Relaxed structures: I4/mmm HfH2(101) on Fm-3m Ar(110)

12 cells of HfH2(101) on 6 of Ar(110), with [010] along [001]; the film is strained by +0.0% and −0.5% in the plane and +0.5% along its normal. The learned potential PET-MAD placed the film on the substrate, for up to three pairs of terminations. DFT then relaxed up to 6 Å on each side of the interface, with the rest of the substrate held and the rest of the film rigid, and the same atoms of each slab alone.

The interface (60 Ar, 96 H and 48 Hf atoms), relaxed in r2SCAN+rVV10:
204
Lattice="0 10.3529 0 -10.981 0 0 0 0 43.2" pbc="T T F"
Ar -9.166 2.585 6.546
Ar -5.506 2.585 6.546
Ar -1.846 2.585 6.546
Ar -9.166 7.762 6.546
Ar -5.506 7.762 6.546
Ar -1.846 7.762 6.546
Ar -7.33 5.165 8.471
Ar -3.669 5.165 8.471
Ar -0.009 5.165 8.471
Ar -7.33 10.341 8.471
Ar -3.669 10.341 8.471
Ar -0.009 10.341 8.471
Ar -9.161 2.585 10.382
Ar -5.501 2.585 10.382
Ar -1.841 2.585 10.382
Ar -9.161 7.761 10.382
Ar -5.501 7.761 10.382
Ar -1.841 7.761 10.382
Ar -7.321 0 12.379
Ar -3.66 0 12.379
Ar 0 0 12.379
Ar -7.321 5.176 12.379
Ar -3.66 5.176 12.379
Ar 0 5.176 12.379
Ar -9.151 2.588 14.209
Ar -5.49 2.588 14.209
Ar -1.83 2.588 14.209
Ar -9.151 7.765 14.209
Ar -5.49 7.765 14.209
Ar -1.83 7.765 14.209
Ar -7.321 0 16.039
Ar -3.66 0 16.039
Ar 0 0 16.039
Ar -7.321 5.176 16.039
Ar -3.66 5.176 16.039
Ar 0 5.176 16.039
Ar -9.151 2.588 17.869
Ar -5.49 2.588 17.869
Ar -1.83 2.588 17.869
Ar -9.151 7.765 17.869
Ar -5.49 7.765 17.869
Ar -1.83 7.765 17.869
Ar -3.699 0.08 19.83
Ar -3.712 5.111 19.819
Ar -7.352 0.128 19.868
Ar -0.041 0.178 19.88
Ar -0.051 5.02 19.853
Ar -7.354 5.087 19.859
Ar -9.309 7.75 21.465
Ar -5.582 7.786 21.472
Ar -1.845 7.768 21.531
Ar -9.055 2.644 21.954
Ar -2.2 2.635 21.981
Ar -5.668 2.572 23.421
Ar -0.161 0.195 23.613
Ar -0.122 5.157 23.646
Ar -3.733 5.639 23.693
Ar -7.5 5.718 23.714
Ar -7.608 9.912 23.676
Ar -3.718 9.9 23.724
H -7.588 1.243 26.795
H -2.101 1.242 26.792
H -10.335 2.966 26.79
H -4.846 2.97 26.8
H -7.59 4.69 26.807
H -2.103 4.692 26.794
H -10.335 6.42 26.796
H -4.85 6.419 26.805
H -7.587 8.142 26.798
H -2.099 8.142 26.791
H -10.335 9.866 26.799
H -4.851 9.869 26.808
Hf -5.728 1.244 27.665
Hf -0.237 1.241 27.655
Hf -8.475 2.966 27.662
Hf -2.983 2.967 27.662
Hf -5.729 4.691 27.667
Hf -0.237 4.692 27.654
Hf -8.474 6.418 27.661
Hf -2.983 6.418 27.66
Hf -5.728 8.143 27.671
Hf -0.238 8.142 27.663
Hf -8.472 9.869 27.657
Hf -2.982 9.869 27.657
H -9.283 1.24 28.274
H -3.79 1.241 28.278
H -6.539 2.967 28.279
H -1.046 2.967 28.273
H -9.283 4.692 28.277
H -3.79 4.693 28.278
H -6.538 6.417 28.281
H -1.046 6.416 28.276
H -9.282 8.144 28.275
H -3.79 8.144 28.278
H -6.537 9.871 28.28
H -1.046 9.87 28.276
H -10.898 1.242 29.619
H -5.406 1.243 29.626
H -8.152 2.968 29.624
H -2.66 2.968 29.623
H -10.899 4.693 29.619
H -5.406 4.694 29.627
H -8.153 6.419 29.624
H -2.661 6.419 29.622
H -10.896 8.144 29.624
H -5.404 8.145 29.63
H -8.153 9.87 29.622
H -2.662 9.871 29.62
Hf -8.943 1.242 30.348
Hf -3.45 1.242 30.35
Hf -0.705 2.968 30.348
Hf -8.943 4.693 30.349
Hf -0.706 6.418 30.349
Hf -8.941 8.145 30.349
Hf -3.449 8.145 30.35
Hf -0.706 9.87 30.349
Hf -6.196 2.968 30.35
Hf -3.45 4.693 30.35
Hf -6.197 6.419 30.351
Hf -6.197 9.87 30.351
H -7.014 1.242 31.03
H -1.522 1.242 31.029
H -9.758 2.967 31.029
H -4.266 2.967 31.03
H -7.014 4.693 31.03
H -1.521 4.692 31.029
H -9.758 6.419 31.029
H -4.266 6.419 31.03
H -7.013 8.144 31.03
H -1.52 8.144 31.029
H -9.758 9.869 31.029
H -4.267 9.869 31.029
H -8.586 1.242 32.363
H -3.096 1.242 32.363
H -5.841 2.968 32.363
H -0.351 2.968 32.363
H -8.586 4.693 32.363
H -3.096 4.693 32.363
H -5.841 6.419 32.363
H -0.351 6.419 32.363
H -8.586 8.144 32.363
H -3.096 8.144 32.363
H -5.841 9.87 32.363
H -0.351 9.87 32.363
Hf -6.678 1.241 33.039
Hf -1.188 1.241 33.039
Hf -9.424 2.967 33.039
Hf -3.933 2.967 33.039
Hf -6.678 4.692 33.039
Hf -1.188 4.692 33.039
Hf -9.424 6.418 33.039
Hf -3.933 6.418 33.039
Hf -6.678 8.143 33.039
Hf -1.188 8.143 33.039
Hf -9.424 9.869 33.039
Hf -3.933 9.869 33.039
H -10.254 1.241 33.779
H -4.764 1.241 33.779
H -7.509 2.966 33.779
H -2.018 2.966 33.779
H -10.254 4.692 33.779
H -4.764 4.692 33.779
H -7.509 6.417 33.779
H -2.018 6.417 33.779
H -10.254 8.143 33.779
H -4.764 8.143 33.779
H -7.509 9.868 33.779
H -2.018 9.868 33.779
H -6.431 1.238 35.108
H -0.941 1.238 35.108
H -9.177 2.964 35.108
H -3.686 2.964 35.108
H -6.431 4.689 35.108
H -0.941 4.689 35.108
H -9.177 6.415 35.108
H -3.686 6.415 35.108
H -6.431 8.14 35.108
H -0.941 8.14 35.108
H -9.177 9.866 35.108
H -3.686 9.866 35.108
Hf -9.989 1.238 35.8
Hf -4.499 1.238 35.8
Hf -7.244 2.964 35.8
Hf -1.754 2.964 35.8
Hf -9.989 4.689 35.8
Hf -4.499 4.689 35.8
Hf -7.244 6.415 35.8
Hf -1.754 6.415 35.8
Hf -9.989 8.14 35.8
Hf -4.499 8.14 35.8
Hf -7.244 9.866 35.8
Hf -1.754 9.866 35.8
H -8.112 1.242 36.614
H -2.622 1.242 36.614
H -10.857 2.967 36.614
H -5.367 2.967 36.614
H -8.112 4.693 36.614
H -2.622 4.693 36.614
H -10.857 6.418 36.614
H -5.367 6.418 36.614
H -8.112 8.143 36.614
H -2.622 8.143 36.614
H -10.857 9.869 36.614
H -5.367 9.869 36.614

The strained slab of I4/mmm HfH2(101) alone (96 H and 48 Hf atoms), relaxed in r2SCAN+rVV10:
144
Lattice="0 10.3529 0 -10.981 0 0 0 0 23.04" pbc="T T F"
H -7.715 1.245 6.613
H -2.225 1.245 6.613
H -10.46 2.97 6.613
H -4.97 2.97 6.613
H -7.715 4.696 6.613
H -2.225 4.696 6.613
H -10.46 6.421 6.613
H -4.97 6.421 6.613
H -7.715 8.147 6.613
H -2.225 8.147 6.613
H -10.46 9.872 6.613
H -4.97 9.872 6.613
Hf -5.854 1.245 7.478
Hf -0.363 1.245 7.478
Hf -8.599 2.97 7.478
Hf -3.109 2.97 7.478
Hf -5.854 4.696 7.478
Hf -0.363 4.696 7.478
Hf -8.599 6.421 7.478
Hf -3.109 6.421 7.478
Hf -5.854 8.147 7.478
Hf -0.363 8.147 7.478
Hf -8.599 9.872 7.478
Hf -3.109 9.872 7.478
H -9.408 1.245 8.093
H -3.918 1.245 8.093
H -6.663 2.97 8.093
H -1.173 2.97 8.093
H -9.408 4.696 8.093
H -3.918 4.696 8.093
H -6.663 6.421 8.093
H -1.173 6.421 8.093
H -9.408 8.147 8.093
H -3.918 8.147 8.093
H -6.663 9.872 8.093
H -1.173 9.872 8.093
H -5.547 1.243 9.443
H -0.057 1.243 9.443
H -8.293 2.968 9.443
H -2.802 2.968 9.443
H -5.547 4.694 9.443
H -0.057 4.694 9.443
H -8.293 6.419 9.443
H -2.802 6.419 9.443
H -5.547 8.145 9.443
H -0.057 8.145 9.443
H -8.293 9.87 9.443
H -2.802 9.87 9.443
Hf -9.088 1.242 10.168
Hf -3.597 1.242 10.168
Hf -6.342 2.968 10.168
Hf -0.852 2.968 10.168
Hf -9.088 4.693 10.168
Hf -3.597 4.693 10.168
Hf -6.342 6.419 10.168
Hf -0.852 6.419 10.168
Hf -9.088 8.144 10.168
Hf -3.597 8.144 10.168
Hf -6.342 9.87 10.168
Hf -0.852 9.87 10.168
H -7.164 1.242 10.851
H -1.673 1.242 10.851
H -9.909 2.968 10.851
H -4.419 2.968 10.851
H -7.164 4.693 10.851
H -1.673 4.693 10.851
H -9.909 6.419 10.851
H -4.419 6.419 10.851
H -7.164 8.144 10.851
H -1.673 8.144 10.851
H -9.909 9.87 10.851
H -4.419 9.87 10.851
H -8.778 1.24 12.19
H -3.287 1.24 12.19
H -6.032 2.966 12.19
H -0.542 2.966 12.19
H -8.778 4.691 12.19
H -3.287 4.691 12.19
H -6.032 6.417 12.19
H -0.542 6.417 12.19
H -8.778 8.142 12.19
H -3.287 8.142 12.19
H -6.032 9.868 12.19
H -0.542 9.868 12.19
Hf -6.869 1.239 12.866
Hf -1.379 1.239 12.866
Hf -9.615 2.965 12.866
Hf -4.124 2.965 12.866
Hf -6.869 4.69 12.866
Hf -1.379 4.69 12.866
Hf -9.615 6.416 12.866
Hf -4.124 6.416 12.866
Hf -6.869 8.141 12.866
Hf -1.379 8.141 12.866
Hf -9.615 9.867 12.866
Hf -4.124 9.867 12.866
H -10.445 1.239 13.606
H -4.955 1.239 13.606
H -7.7 2.964 13.606
H -2.209 2.964 13.606
H -10.445 4.69 13.606
H -4.955 4.69 13.606
H -7.7 6.415 13.606
H -2.209 6.415 13.606
H -10.445 8.141 13.606
H -4.955 8.141 13.606
H -7.7 9.866 13.606
H -2.209 9.866 13.606
H -6.623 1.236 14.935
H -1.132 1.236 14.935
H -9.368 2.962 14.935
H -3.877 2.962 14.935
H -6.623 4.687 14.935
H -1.132 4.687 14.935
H -9.368 6.413 14.935
H -3.877 6.413 14.935
H -6.623 8.138 14.935
H -1.132 8.138 14.935
H -9.368 9.864 14.935
H -3.877 9.864 14.935
Hf -10.181 1.236 15.627
Hf -4.69 1.236 15.627
Hf -7.435 2.962 15.627
Hf -1.945 2.962 15.627
Hf -10.181 4.687 15.627
Hf -4.69 4.687 15.627
Hf -7.435 6.413 15.627
Hf -1.945 6.413 15.627
Hf -10.181 8.138 15.627
Hf -4.69 8.138 15.627
Hf -7.435 9.864 15.627
Hf -1.945 9.864 15.627
H -8.303 1.24 16.442
H -2.813 1.24 16.442
H -5.558 2.965 16.442
H -0.067 2.965 16.442
H -8.303 4.691 16.442
H -2.813 4.691 16.442
H -5.558 6.416 16.442
H -0.067 6.416 16.442
H -8.303 8.141 16.442
H -2.813 8.141 16.442
H -5.558 9.867 16.442
H -0.067 9.867 16.442
